Relaxed surfaces of Ca5Te3 (P4/nmm)

Miller indices refer to the conventional cell with roughly a = 4.5 Å, c = 28.4 Å. A slab's termination, or an adsorbate's site, needn't be the most stable one. Unless it was free, the lattice is the bulk crystal's, which may come from another functional.

A (110) slab (40 Ca and 24 Te atoms, net moment 1.5 μB), relaxed in r2SCAN+rVV10:
64
Lattice="6.3129 0 0 0 28.3899 0 0 0 24.4894" pbc="T T F"
Te 3.156 1.566 7.381
Te 0 4.736 7.395
Te 3.156 7.846 7.361
Te 0 20.544 7.361
Te 3.156 23.654 7.395
Te 0 26.824 7.381
Ca 0 1.578 7.602
Ca 3.156 4.692 7.605
Ca 0 23.698 7.605
Ca 3.156 26.812 7.602
Ca 0 7.86 7.65
Ca 0 13.122 7.715
Ca 3.156 15.268 7.715
Ca 3.156 20.53 7.65
Ca 3.156 10.891 7.895
Ca 0 17.499 7.895
Ca 3.156 1.584 10.597
Ca 0 4.694 10.609
Ca 3.156 7.911 10.595
Ca 0 20.479 10.595
Ca 3.156 23.696 10.609
Ca 0 26.806 10.597
Te 0 1.563 10.7
Te 3.156 4.743 10.694
Te 0 7.831 10.726
Ca 0 10.939 10.721
Ca 3.156 13.147 10.72
Ca 0 15.243 10.72
Ca 3.156 17.451 10.721
Te 3.156 20.559 10.726
Te 0 23.647 10.694
Te 3.156 26.826 10.7
Te 3.156 1.563 13.789
Te 0 4.743 13.795
Te 3.156 7.831 13.763
Ca 3.156 10.939 13.769
Ca 0 13.147 13.769
Ca 3.156 15.243 13.769
Ca 0 17.451 13.769
Te 0 20.559 13.763
Te 3.156 23.647 13.795
Te 0 26.826 13.789
Ca 0 1.584 13.893
Ca 3.156 4.694 13.88
Ca 0 7.911 13.895
Ca 3.156 20.479 13.895
Ca 0 23.696 13.88
Ca 3.156 26.806 13.893
Ca 0 10.891 16.594
Ca 3.156 17.499 16.594
Ca 3.156 7.86 16.839
Ca 3.156 13.122 16.774
Ca 0 15.268 16.774
Ca 0 20.53 16.839
Ca 3.156 1.578 16.888
Ca 0 4.692 16.885
Ca 3.156 23.698 16.885
Ca 0 26.812 16.888
Te 0 1.566 17.108
Te 3.156 4.736 17.095
Te 0 7.846 17.129
Te 3.156 20.544 17.129
Te 0 23.654 17.095
Te 3.156 26.824 17.108

A (001) slab (10 Ca and 6 Te atoms, net moment 0.2 μB), relaxed in r2SCAN+rVV10 with the first 9 atoms held:
16
Lattice="4.4639 0 0 0 4.4639 0 0 0 40.3766" pbc="T T F"
Ca 1.116 1.116 13.872
Ca 3.348 3.348 16.905
Te 1.116 1.116 16.979
Ca 1.116 1.116 20.15
Te 3.348 3.348 20.097
Te 1.116 1.116 23.307
Ca 3.348 3.348 23.287
Ca 1.116 1.116 26.486
Te 3.348 3.348 26.465
Ca 3.348 3.348 7.488
Ca 1.116 1.116 9.651
Ca 3.348 3.348 11.713
Te 1.116 1.116 29.631
Ca 3.348 3.348 29.688
Ca 1.116 1.116 32.724
Te 3.348 3.348 32.914

A (111) slab (40 Ca and 24 Te atoms, net moment 0.1 μB), relaxed in r2SCAN+rVV10 with the first 25 atoms held:
64
Lattice="6.3129 0 0 3.1565 28.5648 0 0 0 27.2333" pbc="T T F"
Ca 6.313 16.746 11.35
Ca 3.156 19.761 11.685
Te 6.313 19.834 11.693
Te 3.156 22.933 12.038
Ca 6.313 22.986 12.044
Ca 3.156 26.103 12.39
Te 6.313 26.124 12.393
Ca 3.156 0.718 12.744
Te 6.313 0.697 12.742
Ca 6.313 3.835 13.091
Te 3.156 3.888 13.096
Te 6.313 6.987 13.441
Ca 3.156 7.06 13.449
Ca 6.313 10.074 13.784
Ca 3.156 12.199 14.021
Ca 6.313 14.273 14.251
Ca 3.156 16.398 14.487
Ca 6.313 19.412 14.822
Te 3.156 19.485 14.831
Ca 3.156 22.637 15.181
Te 6.313 22.584 15.175
Te 3.156 25.775 15.53
Ca 6.313 25.754 15.528
Te 3.156 0.349 15.879
Ca 6.313 0.369 15.881
Ca 6.325 10.674 8.026
Ca 3.171 12.908 8.066
Ca 6.34 14.963 8.157
Te 3.165 20.218 8.437
Ca 3.16 17.144 8.64
Ca 6.321 20.166 8.659
Te 6.316 23.306 8.814
Ca 3.159 23.333 8.987
Te 3.159 26.463 9.165
Ca 6.315 26.434 9.325
Te 3.158 1.008 9.514
Ca 6.314 1.018 9.674
Te 6.313 4.155 9.854
Ca 3.157 4.103 10.025
Te 3.156 7.206 10.228
Ca 6.313 7.264 10.366
Ca 3.151 10.225 10.726
Ca 6.306 12.546 10.99
Ca 3.149 14.631 11.241
Te 6.312 3.539 16.208
Ca 3.155 3.463 16.255
Ca 3.16 9.733 16.532
Te 3.151 6.633 16.626
Ca 6.308 6.741 16.688
Ca 6.303 11.844 17.042
Ca 3.156 13.968 17.267
Ca 6.293 16.198 17.283
Ca 3.167 19.155 17.867
Te 6.324 19.155 18.104
Ca 6.317 22.299 18.237
Te 3.16 22.249 18.404
Ca 3.16 25.411 18.589
Te 6.316 25.379 18.759
Ca 6.315 28.492 18.931
Te 3.158 28.527 19.097
Ca 6.313 3.13 19.27
Te 3.156 3.002 19.47
Ca 3.154 6.005 19.631
Te 6.311 6.245 19.812

A (112) slab (40 Ca and 24 Te atoms, net moment 1.2 μB), relaxed in r2SCAN+rVV10 with the first 25 atoms held:
64
Lattice="6.3129 0 0 0 29.0833 0 0 0 27.0355" pbc="T T F"
Te 0 21.325 11.284
Ca 3.156 21.377 11.295
Ca 3.156 8.353 11.633
Ca 0 24.439 11.976
Te 3.156 24.459 11.981
Ca 0 10.44 12.097
Ca 3.156 12.477 12.55
Te 0 27.541 12.666
Ca 3.156 27.561 12.671
Ca 0 14.564 13.014
Ca 0 1.54 13.352
Te 3.156 1.592 13.363
Ca 3.156 17.525 13.672
Te 0 17.596 13.688
Te 0 4.636 14.04
Ca 3.156 4.707 14.056
Te 3.156 20.64 14.365
Ca 0 20.692 14.377
Ca 0 7.668 14.714
Te 0 23.774 15.062
Ca 3.156 23.754 15.057
Ca 3.156 9.755 15.178
Ca 0 11.791 15.631
Te 3.156 26.856 15.747
Ca 0 26.876 15.752
Te 0 18.991 7.43
Ca 3.156 19.197 7.633
Te 0 6.144 7.727
Te 3.156 22.163 8.131
Ca 3.156 6.701 8.157
Ca 0 22.033 8.284
Te 0 25.151 8.815
Ca 0 8.951 8.853
Ca 3.156 25.162 8.982
Ca 3.156 11.087 9.152
Te 3.156 28.226 9.485
Ca 0 13.18 9.574
Ca 0 28.186 9.648
Te 0 2.179 10.208
Ca 3.156 2.119 10.342
Ca 3.156 15.181 10.252
Ca 0 18.214 10.485
Te 3.156 18.269 10.568
Ca 0 5.261 10.764
Te 3.156 5.246 10.899
Ca 3.156 13.991 16.129
Te 0 0.953 16.523
Ca 3.156 0.877 16.602
Ca 0 16.923 16.707
Te 3.156 16.97 16.838
Ca 0 4.121 17.024
Te 3.156 3.982 17.215
Ca 3.156 20.031 17.382
Ca 3.156 7.016 17.504
Te 0 19.94 17.541
Ca 0 23.007 18.047
Ca 0 9.075 18.156
Te 3.156 23.032 18.22
Ca 3.156 11.073 18.556
Ca 0 13.317 18.823
Ca 3.156 26.134 18.755
Te 0 26.001 18.882
Ca 0 28.947 19.411
Te 3.156 0.042 19.664

A (113) slab (40 Ca and 24 Te atoms, net moment 0.7 μB), relaxed in r2SCAN+rVV10:
64
Lattice="6.3129 0 0 3.1565 29.9275 0 0 0 26.0588" pbc="T T F"
Te 6.302 28.003 7.289
Te 6.313 17.856 7.545
Ca 3.145 28.179 7.587
Ca 3.157 18.026 7.794
Ca 6.169 7.9 7.942
Te 6.298 1.157 8.369
Ca 3.142 0.939 8.511
Ca 2.985 10.115 8.519
Te 3.157 20.943 8.531
Ca 6.314 20.785 8.711
Ca 6.133 12.069 9.084
Te 3.132 3.959 9.308
Ca 6.286 4.071 9.542
Te 6.312 23.819 9.484
Ca 3.156 23.787 9.731
Ca 2.986 13.9 10.058
Ca 6.307 26.88 10.241
Ca 3.094 6.839 10.385
Te 3.151 26.87 10.388
Ca 6.307 16.85 10.515
Te 3.156 16.916 10.659
Ca 6.306 9.023 11.258
Ca 6.304 0.004 11.366
Te 6.305 29.892 11.456
Ca 3.157 19.957 11.611
Te 6.314 19.856 11.669
Ca 3.163 10.966 12.056
Ca 3.143 3.021 12.327
Te 6.3 2.954 12.462
Ca 6.314 22.909 12.533
Ca 6.306 13.026 12.696
Te 3.157 22.909 12.692
Ca 6.32 5.915 13.363
Te 6.312 25.96 13.367
Ca 3.156 25.96 13.526
Te 6.326 15.988 13.597
Ca 3.17 15.921 13.732
Ca 3.15 7.975 14.003
Ca 6.312 28.911 14.448
Te 3.156 29.013 14.39
Te 3.165 18.977 14.602
Ca 6.322 18.938 14.692
Ca 6.32 9.918 14.8
Te 3.157 2.025 15.4
Ca 6.319 2.091 15.544
Ca 3.219 12.102 15.674
Te 6.319 21.999 15.671
Ca 3.162 21.989 15.818
Ca 3.327 5.041 16.001
Ca 6.314 25.082 16.327
Ca 6.339 14.87 16.516
Te 3.157 25.05 16.575
Te 3.181 14.982 16.75
Ca 6.493 6.873 16.975
Ca 3.156 28.084 17.348
Ca 3.327 8.826 17.54
Ca 3.171 18.003 17.548
Te 6.312 27.926 17.527
Te 6.328 17.785 17.69
Ca 6.457 11.041 18.117
Ca 3.156 0.915 18.265
Te 6.312 1.086 18.514
Ca 6.324 20.69 18.472
Te 3.168 20.866 18.77

A (112) slab (40 Ca and 24 Te atoms, net moment 1.4 μB), relaxed in r2SCAN+rVV10 with the first 28 atoms held:
64
Lattice="6.3129 0 0 0 29.0833 0 0 0 29.045" pbc="T T F"
Te 0 21.325 11.942
Ca 3.156 21.377 11.954
Ca 3.156 8.353 12.291
Ca 0 24.439 12.635
Te 3.156 24.459 12.639
Ca 0 10.44 12.756
Ca 3.156 12.477 13.208
Te 0 27.541 13.325
Ca 3.156 27.561 13.329
Ca 0 14.564 13.672
Ca 0 1.54 14.01
Te 3.156 1.592 14.022
Ca 3.156 17.525 14.331
Te 0 17.596 14.347
Te 0 4.636 14.698
Ca 3.156 4.707 14.714
Te 3.156 20.64 15.023
Ca 0 20.692 15.035
Ca 0 7.668 15.373
Te 0 23.774 15.72
Ca 3.156 23.754 15.716
Ca 3.156 9.755 15.837
Ca 0 11.791 16.289
Ca 0 26.876 16.41
Te 3.156 26.856 16.406
Ca 3.156 13.879 16.754
Te 0 0.907 17.103
Ca 3.156 0.855 17.091
Ca 0 16.006 7.987
Te 0 19.067 8.043
Ca 3.156 19.047 8.335
Te 3.156 22.114 8.784
Ca 0 22.106 8.97
Te 0 25.194 9.472
Ca 3.156 25.159 9.642
Ca 3.156 11.259 9.773
Te 3.156 28.265 10.157
Ca 0 28.235 10.324
Ca 0 13.194 10.365
Ca 3.156 15.257 10.52
Te 0 2.272 10.844
Ca 3.156 2.211 11.008
Ca 0 18.207 11.218
Te 3.156 18.299 11.303
Te 3.156 5.336 11.507
Ca 0 5.288 11.701
Ca 0 16.944 17.344
Te 3.156 16.895 17.538
Te 3.156 3.933 17.742
Ca 0 4.025 17.827
Ca 3.156 20.021 18.037
Te 0 19.96 18.201
Ca 3.156 6.975 18.525
Ca 0 9.038 18.68
Ca 0 23.08 18.721
Te 3.156 23.051 18.888
Ca 3.156 10.973 19.272
Ca 3.156 26.156 19.403
Te 0 26.121 19.573
Ca 0 0.126 20.074
Te 3.156 0.118 20.261
Ca 3.156 3.184 20.71
Te 0 3.165 21.002
Ca 0 6.226 21.058

A (101) slab (30 Ca and 18 Te atoms, net moment 0.9 μB), relaxed in r2SCAN+rVV10:
48
Lattice="4.4639 0 0 0 28.7387 0 0 0 28.5235" pbc="T T F"
Ca 1.116 20.45 7.623
Te 1.116 23.432 7.894
Ca 1.116 26.389 8.743
Te 1.116 0.719 8.858
Ca 3.348 12.615 8.935
Ca 3.348 16.595 9.534
Ca 1.116 3.682 9.724
Te 3.348 19.745 9.674
Te 1.116 6.73 9.825
Ca 3.348 22.948 10.064
Ca 1.116 9.7 10.558
Te 3.348 25.997 10.776
Ca 3.348 0.38 11.05
Ca 1.116 14.242 11.406
Te 3.348 3.42 11.782
Ca 3.348 6.572 12.003
Ca 1.116 19.344 11.975
Te 1.116 22.5 12.328
Ca 3.348 11.693 13.002
Ca 1.116 25.604 13.005
Te 1.116 28.73 13.357
Ca 3.348 16.074 13.751
Ca 1.116 3.052 14.006
Te 3.348 19.109 14.188
Te 1.116 6.163 14.336
Ca 3.348 22.22 14.517
Ca 1.116 9.198 14.773
Te 3.348 25.28 15.167
Ca 1.116 13.579 15.521
Ca 3.348 28.407 15.518
Te 3.348 2.772 16.195
Ca 3.348 5.928 16.548
Ca 1.116 18.7 16.521
Te 1.116 21.852 16.742
Ca 3.348 11.03 17.118
Ca 1.116 24.892 17.474
Te 1.116 28.014 17.748
Ca 3.348 15.572 17.966
Ca 1.116 2.324 18.459
Te 3.348 18.542 18.699
Te 1.116 5.527 18.85
Ca 3.348 21.59 18.8
Ca 1.116 8.677 18.99
Ca 1.116 12.657 19.589
Te 3.348 24.553 19.666
Ca 3.348 27.621 19.78
Te 3.348 1.84 20.629
Ca 3.348 4.822 20.9
